Relaxed point defects in Y3NbO7 (C2221)

Each is one defect in a periodic cell, named by the atoms that it adds and removes. Nearby atoms may have rearranged, and its site needn't be the most stable one. Unless it was free, the lattice is the bulk crystal's, which may come from another functional.

Ca in place of one Y atom (CaNb6O42Y17, charge +1), loosely relaxed in r2SCAN:
66
Lattice="5.2429 -3.7571 7.4283 -5.2429 -3.7571 7.4283 0 -7.5143 -7.4283" pbc="T T T"
Nb -0.013 -7.541 -5.557
O -0.785 -7.61 -3.672
Y -2.405 -9.339 -3.613
O 1.169 -9.074 -2.162
O 1.349 -6.02 -2.039
Nb 0.09 -7.435 -1.88
Y -0.019 -3.677 -1.886
O -1.301 -6.051 -1.647
O -1.533 -8.833 -1.428
O -1.313 -10.236 -1.009
Y 2.349 -9.319 0.016
O 0.72 -7.592 -0.003
O -1.436 -3.796 0.004
O 1.394 -3.72 -0.049
Y 2.411 -5.786 0.076
Ca -2.938 -9.409 0.296
O 3.944 -9.907 1.544
O -1.439 -6.339 1.482
O -1.313 -1.59 1.682
O -1.211 -9.262 1.801
Y -0.016 -3.534 1.799
Nb -0.041 -7.597 1.863
O 1.288 -1.645 1.981
Y 0.188 -11.186 2.108
O 1.345 -9.125 2.094
O 1.314 -6.207 2.147
O -3.85 -10.14 2.396
O -3.772 -7.548 3.632
O -1.311 -3.81 3.617
O 1.51 -3.786 3.594
Y 2.859 -9.525 3.695
O -0.766 -7.46 3.743
O 3.903 -7.51 3.691
Y -2.438 -5.774 3.681
Y 2.811 -5.538 3.709
Y -2.354 -9.264 3.807
O -1.323 -11.327 3.866
O 1.514 -11.283 3.851
O 1.196 -13.579 5.263
O 1.379 -8.795 5.253
O 1.346 -5.958 5.347
O -3.964 -5.301 5.299
Y 0.215 -3.971 5.377
Nb 0.014 -7.485 5.591
Y -0.036 -11.623 5.674
O -1.242 -5.818 5.835
O 3.95 -5.322 5.796
O -1.382 -13.629 5.865
O -1.364 -8.797 5.943
O -1.532 -11.299 7.429
Y 2.415 -9.261 7.361
Y -2.864 -5.558 7.354
O -4.481 -3.785 7.43
O 1.243 -11.188 7.473
O 0.766 -7.448 7.453
Y 2.449 -5.777 7.455
O 1.282 -3.836 7.491
O -1.257 -5.854 8.943
O -1.313 -8.96 9.046
Y -0.033 -10.922 9.285
Nb -0.005 -7.395 9.301
O 1.284 -8.936 9.532
O 1.311 -6.008 9.637
O -0.801 -7.465 11.128
Y -2.485 -5.731 11.06
Nb -0.02 -7.542 13.019

Ca in place of one Y atom (CaNb6O42Y17, charge +3), loosely relaxed in r2SCAN:
66
Lattice="5.2429 -3.7571 7.4283 -5.2429 -3.7571 7.4283 0 -7.5143 -7.4283" pbc="T T T"
Nb -0.036 -7.665 -5.496
O -0.852 -7.784 -3.573
O 1.243 -8.991 -2.152
Nb 0.248 -7.307 -1.972
O 1.427 -5.868 -2.036
Y 0.048 -3.82 -1.908
O -1.221 -6.04 -1.678
O -2.167 -9.713 -1.486
O 0.62 -7.577 -0.082
O -1.402 -3.727 -0.113
O 1.423 -3.725 -0.079
Y 2.448 -9.299 -0.008
O -4.541 -11.289 0.055
Y 2.455 -5.734 0.08
Ca -3.138 -9.39 0.538
O -1.342 -6.151 1.546
O 3.893 -10.06 1.572
O -1.237 -9.167 1.706
O -1.308 -1.687 1.656
Nb -0.025 -7.557 1.837
Y 0.025 -3.645 1.788
Y 0.179 -11.176 2.04
O 1.357 -9.054 2.049
O 1.282 -1.714 1.968
O 1.337 -6.134 2.08
O -3.901 -10.284 2.593
O -3.744 -7.534 3.567
Y -2.451 -1.851 3.581
Y 2.847 -9.538 3.677
O -0.713 -7.491 3.718
O 3.909 -7.47 3.713
Y -2.42 -5.763 3.676
Y 2.786 -5.509 3.685
O -1.303 -3.803 3.651
O 1.538 -3.758 3.664
O -1.299 -11.254 3.792
O 1.499 -11.294 3.804
Y -2.293 -9.238 3.763
O 1.392 -8.915 5.289
O 1.334 -6.003 5.31
O -3.994 -5.229 5.276
Y 0.18 -4.03 5.38
O 1.585 -13.492 5.532
Nb 0.036 -7.529 5.584
Y -0.03 -11.2 5.689
O -1.081 -13.393 5.806
O -1.26 -5.988 5.829
O -1.219 -9.035 5.867
O 3.817 -5.076 5.852
O -1.759 -3.369 6.643
Y 2.497 -9.225 7.376
O 0.775 -7.479 7.434
Y -2.858 -5.504 7.352
O 1.254 -3.778 7.388
O -1.521 -11.261 7.546
O 1.288 -11.11 7.524
Y 2.399 -5.779 7.458
O -1.262 -5.811 8.938
O -1.318 -8.876 9.057
Y -0.013 -10.811 9.313
Nb -0.024 -7.364 9.284
O 1.279 -5.897 9.497
O 1.303 -8.841 9.564
Y -2.434 -5.682 11.054
O -0.683 -7.383 11.151
Nb -0.081 -7.579 13.088

Ca in place of one Y atom (CaNb6O42Y17, charge +2, atomic moments summing to 0.9 μB), loosely relaxed in r2SCAN:
66
Lattice="5.2429 -3.7571 7.4283 -5.2429 -3.7571 7.4283 0 -7.5143 -7.4283" pbc="T T T"
Nb -0.036 -7.586 -5.54
Y -2.462 -9.338 -3.705
O -0.824 -7.685 -3.643
O 1.167 -9.081 -2.17
O 1.375 -5.987 -2.055
Nb 0.154 -7.392 -1.926
Y 0.006 -3.607 -1.899
O -1.32 -6.157 -1.62
O -1.521 -8.929 -1.295
O -1.304 -10.226 -0.93
Y 2.352 -9.316 0.013
O 0.679 -7.606 -0.033
O -1.433 -3.783 -0.035
O 1.39 -3.733 -0.047
Y 2.424 -5.78 0.071
Ca -3.064 -9.42 0.371
O 3.907 -9.972 1.55
O -1.401 -6.262 1.519
O -1.238 -9.253 1.745
O -1.328 -1.626 1.668
Y -0.023 -3.559 1.794
Nb -0.037 -7.585 1.856
O 1.272 -1.669 1.982
Y 0.179 -11.189 2.103
O 1.331 -9.12 2.093
O 1.344 -6.231 2.125
O -3.894 -10.167 2.449
O -3.759 -7.529 3.622
O 1.528 -3.806 3.566
Y 2.852 -9.535 3.704
O -0.759 -7.473 3.733
O 3.915 -7.516 3.691
Y -2.428 -5.764 3.69
Y 2.834 -5.536 3.695
O -1.316 -3.772 3.674
Y -2.339 -9.254 3.783
O -1.328 -11.317 3.852
O 1.495 -11.279 3.857
O 1.251 -13.566 5.315
O 1.392 -8.795 5.262
O 1.36 -5.964 5.322
O -3.957 -5.29 5.309
Y 0.258 -4.009 5.33
Nb 0.015 -7.498 5.589
Y -0.036 -11.585 5.673
O -1.224 -5.814 5.837
O 3.954 -5.288 5.792
O -1.362 -13.605 5.86
O -1.342 -8.825 5.929
Y 2.434 -9.258 7.372
O 0.771 -7.445 7.444
Y 2.444 -5.771 7.435
Y -2.865 -5.578 7.367
O 1.222 -3.816 7.442
O -1.533 -11.302 7.452
O 1.245 -11.178 7.486
O -4.487 -3.79 7.453
O -1.269 -5.844 8.943
O -1.303 -8.943 9.036
Y -0.021 -10.897 9.29
Nb -0.014 -7.392 9.288
O 1.295 -8.896 9.547
O 1.293 -5.959 9.586
O -0.77 -7.445 11.127
Y -2.481 -5.735 11.053
Nb -0.01 -7.513 13.022

Ca in place of one Y atom (CaNb6O42Y17, atomic moments summing to 0.8 μB), loosely relaxed in r2SCAN:
66
Lattice="5.2429 -3.7571 7.4283 -5.2429 -3.7571 7.4283 0 -7.5143 -7.4283" pbc="T T T"
Nb 0.011 -7.496 -5.567
Y -2.426 -9.278 -3.654
O -0.789 -7.535 -3.705
O 1.425 -8.806 -2.215
O 1.278 -5.957 -2.023
Nb -0.012 -7.572 -1.857
Y -0.007 -3.999 -1.877
O -1.307 -6.006 -1.66
O -1.213 -9.09 -1.566
Y 2.442 -9.253 -0.05
O 1.367 -11.248 -0.008
O 0.731 -7.543 0.005
O -1.456 -3.761 -0.009
O 1.34 -3.753 -0.014
Ca -2.838 -9.476 0.083
Y 2.404 -5.77 0.06
O 3.956 -9.84 1.536
O -1.377 -6.192 1.512
O -1.235 -9.137 1.72
O -1.314 -1.564 1.684
Y -0.023 -3.519 1.848
Nb -0.023 -7.528 1.858
Y 0.112 -11.03 1.954
O 1.28 -1.594 2.012
O 1.342 -9.066 2.055
O 1.323 -6.143 2.182
O -3.866 -10.02 2.289
O -1.309 -11.286 3.738
Y 2.843 -9.514 3.66
O -3.786 -7.537 3.674
O -0.778 -7.491 3.728
O 3.889 -7.497 3.716
Y -2.441 -5.784 3.655
O -1.365 -3.78 3.681
O 1.456 -3.731 3.709
O 1.497 -11.252 3.779
Y -2.418 -9.28 3.806
Y 2.799 -5.493 3.766
O 1.365 -8.805 5.215
O -3.923 -5.173 5.238
O 1.276 -13.506 5.334
O 1.278 -5.913 5.384
Y 0.029 -3.94 5.517
Y 0.014 -11.564 5.593
Nb 0.004 -7.496 5.577
O -1.301 -13.497 5.775
O -1.3 -5.891 5.78
O -1.356 -8.83 5.931
O 3.893 -5.156 5.857
Y -2.902 -5.534 7.345
O -1.479 -11.252 7.416
O 1.311 -11.22 7.427
Y 2.419 -9.255 7.36
O 0.777 -7.492 7.428
O -4.525 -3.786 7.421
Y 2.443 -5.753 7.468
O -1.364 -3.814 7.501
O -1.363 -6.119 8.883
O -1.307 -9.04 9.085
Y -0.016 -11.01 9.272
Nb 0.001 -7.476 9.28
O 1.286 -9.026 9.48
O 1.288 -6.052 9.599
Y -2.426 -5.747 11.049
O -0.776 -7.482 11.121
Nb 0.001 -7.527 12.994

Ca in place of one Y atom (CaNb12O84Y35, charge -1), loosely relaxed in r2SCAN:
132
Lattice="-5.2429 11.2714 0 -10.4859 0 7.4283 10.4859 0 7.4283" pbc="T T T"
O -1.358 1.338 1.506
O -1.336 6.058 1.651
O -6.54 9.702 1.691
Nb 0.001 0.016 1.857
Ca 0.001 3.946 1.859
Y -5.239 7.758 1.862
O -3.951 9.699 2.035
O 1.358 1.337 2.212
O -3.892 5.12 2.198
Y -2.43 9.261 3.647
O -3.781 0.006 3.708
O -0.757 0.003 3.717
Y -2.425 1.761 3.652
O -5.997 3.76 3.715
Y -7.676 5.504 3.652
O -6.6 7.516 3.72
O -3.783 7.512 3.719
O -0.749 7.526 3.725
O -1.348 11.268 3.731
Y 2.815 2.014 3.791
O -1.395 3.757 3.799
O 1.505 3.76 3.821
Y -2.411 5.763 3.775
Y -7.675 9.534 3.782
O -3.909 2.37 5.244
O -9.138 6.172 5.22
O 1.363 6.186 5.249
O -3.904 9.886 5.244
O 1.305 1.53 5.406
O -3.946 5.312 5.395
O -9.192 9.09 5.392
O 1.296 9.089 5.403
Y 0.008 3.501 5.562
Nb -5.242 3.742 5.572
Nb 5.243 3.75 5.573
Y -5.244 7.271 5.572
Nb -10.485 7.515 5.568
Nb -0.001 7.511 5.577
Y -10.485 11.049 5.568
Y -0.002 11.035 5.579
Nb -5.245 11.247 5.573
O -11.779 9.094 5.742
O -1.297 1.538 5.766
O -6.537 5.314 5.751
O 3.952 5.323 5.758
O -1.297 9.086 5.756
O -6.586 2.382 5.895
O 3.905 2.387 5.917
O -1.345 6.167 5.928
O -6.586 9.888 5.902
O -11.989 3.764 7.327
O -9.091 3.756 7.345
O -6.698 0.017 7.407
O -3.888 0.001 7.419
Y -2.814 2.007 7.366
Y 7.677 2.021 7.354
O -4.489 3.753 7.428
O -1.467 3.754 7.447
O 1.365 3.759 7.444
O 5.986 3.763 7.431
Y -8.073 5.759 7.374
Y 2.434 5.775 7.365
O -9.74 7.525 7.42
O -6.704 7.511 7.431
O -3.888 7.513 7.43
O 0.76 7.528 7.436
O 3.782 7.516 7.433
O 6.594 7.53 7.427
Y -13.274 9.531 7.382
Y -2.814 9.526 7.363
O -14.968 11.27 7.429
O -4.49 11.26 7.432
O -1.465 11.27 7.44
O 1.35 11.269 7.436
Y 2.432 1.742 7.498
Y -8.058 1.76 7.493
Y -2.812 5.497 7.497
Y 7.682 5.506 7.487
Y -8.061 9.257 7.495
Y 2.437 9.264 7.499
O -6.593 5.105 8.947
O -1.349 8.882 8.946
O -1.347 1.359 8.953
O 3.901 5.133 8.956
O -11.799 8.983 8.989
O -6.541 2.187 9.113
O 3.95 2.2 9.111
O -1.296 5.962 9.108
O -6.534 9.708 9.099
Nb -0.001 0.008 9.288
Y -5.249 0.182 9.285
Y 5.249 0.248 9.29
Nb -5.247 3.753 9.286
Nb 5.247 3.777 9.287
Y -0.001 4.007 9.286
Nb -10.485 7.524 9.288
Nb -0.001 7.536 9.287
Y -5.248 7.755 9.283
O -3.95 2.182 9.459
O 6.542 2.204 9.464
O 1.296 5.964 9.466
O -9.149 6.055 9.495
O -3.946 9.71 9.466
O 1.348 1.359 9.622
O -3.899 5.113 9.62
O 1.339 8.892 9.628
O -9.162 8.971 9.587
O 3.886 0.001 11.135
Y -2.434 1.741 11.075
O -5.986 3.754 11.146
O -1.362 3.757 11.13
O 1.467 3.758 11.127
Y -7.679 5.499 11.084
O -6.591 7.527 11.142
O -3.78 7.514 11.135
O -0.76 7.526 11.138
Y -2.433 9.261 11.078
O -6 11.255 11.141
O -3.784 0.011 11.166
Y 2.809 2.014 11.209
Y -2.436 5.77 11.207
Y -7.695 9.524 11.193
O -3.894 2.398 12.664
O -3.901 9.881 12.667
O 1.297 1.533 12.805
O -3.952 5.324 12.816
Y -0.008 3.5 13.011
Y -5.242 7.29 13.001
Nb -5.241 11.241 13.001
O -1.301 1.529 13.172
O -1.362 6.186 13.321
O -6.584 9.884 13.336
